Relaxed structures: Sr2CdAsSb

In Sr2CdAsSb, one Sb atom in 6 was replaced by Si, Se or Sn. All runs used one cell of 30 atoms, in which the atoms and the lattice relaxed.

Sr2CdAsSb (Cmc21), relaxed in r2SCAN:
{"group": "Cmc2_1", "cell": {"a": 4.591, "b": 17.125, "c": 8.025}, "sites": [["As", "4a", 0, 0.3272, 0.7509], ["Cd", "4a", 0, 0.0952, 0.1639], ["Sb", "4a", 0, 0.0698, 0.7966], ["Sr", "4a", 0, 0.2859, 0.3719], ["Sr", "4a", 0, 0.4627, 0.0014]]}

Sr2CdAsSb (Cmc21), relaxed in PBEsol:
{"group": "Cmc2_1", "cell": {"a": 4.548, "b": 16.843, "c": 7.91}, "sites": [["As", "4a", 0, 0.1731, 0.2516], ["Cd", "4a", 0, 0.4051, 0.6644], ["Sb", "4a", 0, 0.4288, 0.295], ["Sr", "4a", 0, 0.0364, 0.5014], ["Sr", "4a", 0, 0.215, 0.8725]]}

Si substituting for Sb in Sr2CdAsSb (Cmc21), 1 in 6, relaxed in r2SCAN:
30
Lattice="-4.5193 0.0235 8.0502 6.7788 -8.5951 -0.025 6.7782 8.5946 0.0246" pbc="T T T"
Sr 4.481 -0.684 0.019
Sr 6.838 7.924 0.06
Cd 11.311 1.64 1.315
Cd 6.757 1.654 1.315
Cd 2.267 1.494 1.46
As 6.776 -5.609 1.998
As 4.518 2.995 2.042
As 9.041 2.961 2.008
Sb 6.763 -1.178 2.405
Si 2.263 -1.117 2.417
Sb 4.529 7.411 2.413
Sr 4.466 -3.65 2.967
Sr 2.254 4.888 3.025
Sr 6.836 4.948 2.983
Sr 0.017 0.676 4.049
Sr 4.493 0.671 4.053
Sr 9.046 0.682 4.058
Cd 2.253 -1.612 5.115
Cd 6.779 -1.625 5.35
Cd 4.528 6.977 5.359
As 0.017 -2.943 6.006
As 4.501 -2.933 6.013
As 2.262 5.648 6.063
Sb -2.256 1.215 6.442
Sb 2.243 1.212 6.443
Sb 6.789 1.201 6.428
Sr 2.271 -4.883 7.016
Sr -0.016 3.697 7.046
Sr 4.522 3.696 7.013
Sr 4.497 -0.633 8.036

Si substituting for Sb in Sr2CdAsSb (Cmc21), 1 in 6, relaxed in PBEsol:
30
Lattice="-4.4901 0.0132 7.9281 6.7353 -8.4325 -0.014 6.7347 8.432 0.0139" pbc="T T T"
Sr 4.449 -0.65 0.035
Sr 6.794 7.794 0.064
Cd 6.717 1.61 1.298
Cd 11.237 1.599 1.299
Cd 2.251 1.472 1.431
As 6.729 -5.506 1.978
As 4.493 2.935 2.01
As 8.982 2.903 1.971
Sb 6.731 -1.188 2.356
Si 2.247 -1.119 2.376
Sb 4.49 7.236 2.356
Sr 4.431 -3.581 2.916
Sr 6.799 4.854 2.926
Sr 2.239 4.779 2.979
Sr 0.013 0.626 3.982
Sr 4.467 0.619 3.985
Sr 8.989 0.642 3.996
Cd 2.238 -1.585 5.06
Cd 6.739 -1.594 5.274
Cd 4.495 6.845 5.277
As 0.014 -2.897 5.927
As 4.475 -2.887 5.925
As 2.247 5.529 5.973
Sb -2.242 1.211 6.336
Sb 2.227 1.196 6.326
Sb 6.748 1.195 6.316
Sr 2.255 -4.777 6.919
Sr -0.014 3.638 6.934
Sr 4.494 3.632 6.899
Sr 4.472 -0.608 7.92

Si substituting for Sb in Sr2CdAsSb (Cmc21), 1 in 6, relaxed in HSE06:
30
Lattice="-4.5238 0.0234 8.0542 6.7858 -8.5919 -0.0248 6.7855 8.5916 0.0247" pbc="T T T"
Sr 4.487 -0.688 0.015
Sr 6.847 7.914 0.057
Cd 11.323 1.643 1.319
Cd 6.766 1.656 1.321
Cd 2.268 1.51 1.453
As 6.783 -5.601 1.995
As 4.523 2.998 2.038
As 9.051 2.966 2.007
Sb 6.764 -1.165 2.414
Si 2.263 -1.103 2.431
Sb 4.539 7.419 2.42
Sr 4.471 -3.639 2.96
Sr 2.257 4.897 3.02
Sr 6.842 4.954 2.98
Sr 0.018 0.688 4.054
Sr 4.498 0.682 4.059
Sr 9.055 0.69 4.061
Cd 2.255 -1.613 5.141
Cd 6.786 -1.629 5.356
Cd 4.533 6.968 5.362
As 0.017 -2.949 6.009
As 4.507 -2.939 6.011
As 2.265 5.639 6.061
Sb -2.258 1.203 6.448
Sb 6.796 1.189 6.438
Sb 2.246 1.201 6.452
Sr 2.275 -4.897 7.012
Sr -0.016 3.681 7.04
Sr 4.527 3.679 7.009
Sr 4.501 -0.642 8.04

Se substituting for Sb in Sr2CdAsSb (Cmc21), 1 in 6, relaxed in r2SCAN:
30
Lattice="-4.6063 0.0044 7.9696 6.9132 -8.5556 -0.0027 6.9108 8.5537 0.0055" pbc="T T T"
Sr 9.244 -0.637 0.016
Sr 6.984 7.965 0.046
Sr 4.504 -0.603 0.061
Cd 2.306 1.879 1.163
Cd 6.908 1.61 1.327
Cd 11.524 1.624 1.295
As 6.907 -5.635 2.026
As 9.217 2.945 1.966
As 4.615 2.915 2.053
Sb 6.883 -1.243 2.326
Sb 4.644 7.324 2.342
Se 2.298 -1.148 2.376
Sr 4.564 -3.669 2.948
Sr 2.302 4.893 3.029
Sr 6.966 4.898 2.953
Sr 4.55 0.53 3.989
Sr 0.066 0.559 3.978
Sr 9.212 0.626 3.973
Cd 6.935 -1.637 5.3
Cd 4.596 6.925 5.287
Cd 2.294 -1.645 5.537
As -0.017 -2.921 5.988
As 4.606 -2.944 5.956
As 2.323 5.628 6.052
Sb -2.29 1.235 6.281
Sb 2.287 1.197 6.336
Sb 6.919 1.188 6.31
Sr 2.276 -4.9 6.943
Sr 4.612 3.612 6.884
Sr 0.027 3.685 6.963

Se substituting for Sb in Sr2CdAsSb (Cmc21), 1 in 6, relaxed in PBEsol:
30
Lattice="-4.5608 0.012 7.8508 6.8441 -8.4135 -0.0112 6.8421 8.412 0.0134" pbc="T T T"
Sr 9.148 -0.61 0.009
Sr 4.462 -0.584 0.057
Sr 6.916 7.847 0.055
Cd 2.283 1.808 1.174
Cd 6.837 1.575 1.309
Cd 11.411 1.589 1.28
As 9.124 2.898 1.936
As 6.836 -5.528 1.998
As 4.572 2.878 2.034
Sb 6.816 -1.246 2.277
Se 2.276 -1.125 2.349
Sb 4.595 7.18 2.299
Sr 4.51 -3.618 2.901
Sr 6.903 4.806 2.917
Sr 2.28 4.795 2.995
Sr 0.058 0.543 3.922
Sr 4.511 0.515 3.932
Sr 9.12 0.601 3.912
Cd 6.866 -1.599 5.22
Cd 4.55 6.828 5.218
Cd 2.27 -1.602 5.422
As -0.018 -2.872 5.898
As 4.56 -2.896 5.868
As 2.3 5.538 5.975
Sb -2.268 1.248 6.174
Sb 2.261 1.212 6.231
Sb 6.854 1.198 6.204
Sr 2.256 -4.797 6.842
Sr 4.568 3.57 6.781
Sr 0.021 3.645 6.872

Se substituting for Sb in Sr2CdAsSb (Cmc21), 1 in 6, relaxed in HSE06:
30
Lattice="-4.6063 0.0067 7.9804 6.9132 -8.5468 -0.0051 6.9121 8.546 0.0087" pbc="T T T"
Sr 9.246 -0.648 0.021
Sr 4.508 -0.612 0.067
Sr 6.981 7.944 0.054
Cd 2.305 1.873 1.166
Cd 6.911 1.615 1.328
Cd 11.525 1.629 1.303
As 6.909 -5.627 2.019
As 4.615 2.91 2.042
As 9.216 2.946 1.964
Sb 6.886 -1.228 2.337
Se 2.298 -1.139 2.392
Sb 4.645 7.328 2.354
Sr 4.566 -3.658 2.945
Sr 2.305 4.895 3.025
Sr 6.961 4.897 2.959
Sr 4.553 0.541 3.999
Sr 0.062 0.572 3.988
Sr 9.214 0.64 3.985
Cd 6.938 -1.629 5.312
Cd 4.597 6.917 5.293
Cd 2.293 -1.64 5.544
As 4.606 -2.937 5.95
As -0.018 -2.916 5.99
As 2.325 5.624 6.049
Sb -2.291 1.224 6.301
Sb 6.92 1.184 6.333
Sb 2.289 1.188 6.354
Sr 2.274 -4.902 6.945
Sr 4.613 3.601 6.893
Sr 0.027 3.674 6.962

Sn substituting for Sb in Sr2CdAsSb (Cmc21), 1 in 6, relaxed in r2SCAN:
30
Lattice="-4.5319 -0.0042 8.1065 6.7982 -8.618 0.0047 6.7981 8.6179 -0.0043" pbc="T T T"
Sr 9.05 -0.637 0.007
Cd 6.779 1.645 1.324
Cd 11.345 1.635 1.322
Cd 2.271 1.545 1.382
As 6.802 -5.631 2.015
As 4.527 2.995 2.019
As 9.066 2.93 2.05
Sn 2.273 -1.244 2.369
Sb 6.752 -1.191 2.426
Sb 4.571 7.422 2.4
Sr 2.263 4.916 2.987
Sr 6.807 4.874 3.048
Sr 4.526 -3.752 3.074
Sr 9.065 0.642 4.089
Sr 0.017 0.706 4.079
Sr 4.515 0.719 4.091
Cd 2.27 -1.644 5.26
Cd 6.772 -1.64 5.383
Cd 4.555 6.981 5.364
As 2.263 5.653 6.025
As 0.008 -2.986 6.079
As 4.527 -2.97 6.119
Sb -2.261 1.213 6.452
Sb 2.269 1.206 6.491
Sb 6.791 1.205 6.471
Sr 2.271 -4.921 7.088
Sr 0.003 3.698 7.087
Sr 4.523 3.736 7.132
Sr 0.005 -0.661 8.07
Sr 2.277 7.96 8.061

Sn substituting for Sb in Sr2CdAsSb (Cmc21), 1 in 6, relaxed in PBEsol:
30
Lattice="-4.4882 -0.0093 7.9922 6.7326 -8.476 0.0101 6.7327 8.4761 -0.0097" pbc="T T T"
Sr 8.965 -0.611 0.013
Cd 6.715 1.604 1.311
Cd 11.235 1.598 1.307
Cd 2.249 1.52 1.352
As 6.737 -5.539 1.993
As 4.483 2.945 1.988
As 8.978 2.882 2.025
Sn 2.251 -1.253 2.32
Sb 4.528 7.274 2.35
Sb 6.686 -1.197 2.38
Sr 2.242 4.82 2.942
Sr 4.482 -3.709 3.043
Sr 6.741 4.776 3.009
Sr 8.977 0.611 4.03
Sr 0.019 0.671 4.017
Sr 4.469 0.686 4.027
Cd 2.249 -1.614 5.2
Cd 6.706 -1.606 5.31
Cd 4.512 6.873 5.286
As 2.241 5.554 5.936
As 0.008 -2.942 6
As 4.483 -2.928 6.041
Sb -2.238 1.215 6.348
Sb 2.249 1.196 6.387
Sb 6.723 1.205 6.367
Sr 2.247 -4.826 6.997
Sr 0.008 3.651 6.987
Sr 4.478 3.693 7.041
Sr 2.254 7.841 7.944
Sr 0.004 -0.637 7.961

Sn substituting for Sb in Sr2CdAsSb (Cmc21), 1 in 6, relaxed in HSE06:
30
Lattice="-4.5367 -0.0042 8.1136 6.8056 -8.6125 0.0048 6.8055 8.6125 -0.0041" pbc="T T T"
Sr 9.059 -0.646 0.01
Cd 6.786 1.645 1.33
Cd 11.358 1.636 1.327
Cd 2.273 1.557 1.378
As 6.809 -5.622 2.012
As 9.076 2.932 2.049
As 4.531 2.997 2.015
Sn 2.275 -1.231 2.383
Sb 6.75 -1.178 2.436
Sb 4.584 7.428 2.408
Sr 2.266 4.926 2.983
Sr 6.812 4.878 3.042
Sr 4.532 -3.742 3.069
Sr 9.075 0.647 4.092
Sr 0.016 0.719 4.088
Sr 4.521 0.734 4.101
Cd 2.275 -1.646 5.28
Cd 6.778 -1.643 5.39
Cd 4.561 6.971 5.369
As 2.266 5.644 6.024
As 0.009 -2.99 6.078
As 4.532 -2.975 6.121
Sb -2.263 1.201 6.461
Sb 2.272 1.196 6.504
Sb 6.798 1.193 6.483
Sr 2.274 -4.932 7.085
Sr 0.003 3.684 7.087
Sr 4.529 3.722 7.134
Sr 0.006 -0.669 8.074
Sr 2.28 7.946 8.065
